Relaxed surfaces of VRh2 (Immm)

Miller indices refer to the conventional cell with roughly a = 2.7 Å, b = 8.1 Å, c = 3.8 Å. A slab's termination, or an adsorbate's site, needn't be the most stable one. Unless it was free, the lattice is the bulk crystal's, which may come from another functional.

A (031) slab (14 Rh and 7 V atoms), relaxed in r2SCAN:
21
Lattice="2.6934 0 0 1.3467 6.8528 0 0 0 27.8404" pbc="T T F"
Rh 1.347 0.262 7.25
Rh 2.693 2.713 7.316
V 1.347 4.896 7.676
V 2.693 1.146 9.239
Rh 2.693 5.799 9.535
Rh 1.347 3.301 9.669
Rh 1.347 0.816 11.475
Rh 1.347 5.176 11.773
V 2.693 2.952 11.904
Rh 2.693 1.17 13.83
V 2.693 5.8 13.92
Rh 1.347 3.578 14.011
V 1.347 1.795 15.936
Rh 1.347 6.425 16.067
Rh 2.693 3.932 16.365
Rh 2.693 1.447 18.172
Rh 2.693 5.801 18.305
V 1.347 3.601 18.601
V 1.347 6.704 20.165
Rh 1.347 2.035 20.524
Rh 2.693 4.486 20.59

A (101) slab (14 Rh and 7 V atoms), relaxed in r2SCAN:
21
Lattice="4.5281 0 0 -2.2641 4.1413 0 0 0 27.5508" pbc="T T F"
Rh 2.231 1.321 7.334
Rh -0.034 2.82 7.334
V 4.509 0 7.436
V 2.888 0 9.435
Rh 0.611 1.326 9.407
Rh 2.875 2.815 9.407
V 1.334 0 11.629
Rh 3.598 1.328 11.617
Rh 1.334 2.813 11.617
V 4.25 0 13.775
Rh 1.986 1.334 13.775
Rh -0.278 2.807 13.775
V 2.638 0 15.922
Rh 0.374 1.328 15.933
Rh 2.638 2.813 15.933
V 1.084 0 18.116
Rh 3.361 1.326 18.144
Rh 1.097 2.815 18.144
V 3.991 0 20.115
Rh 1.741 1.321 20.217
Rh -0.523 2.82 20.217
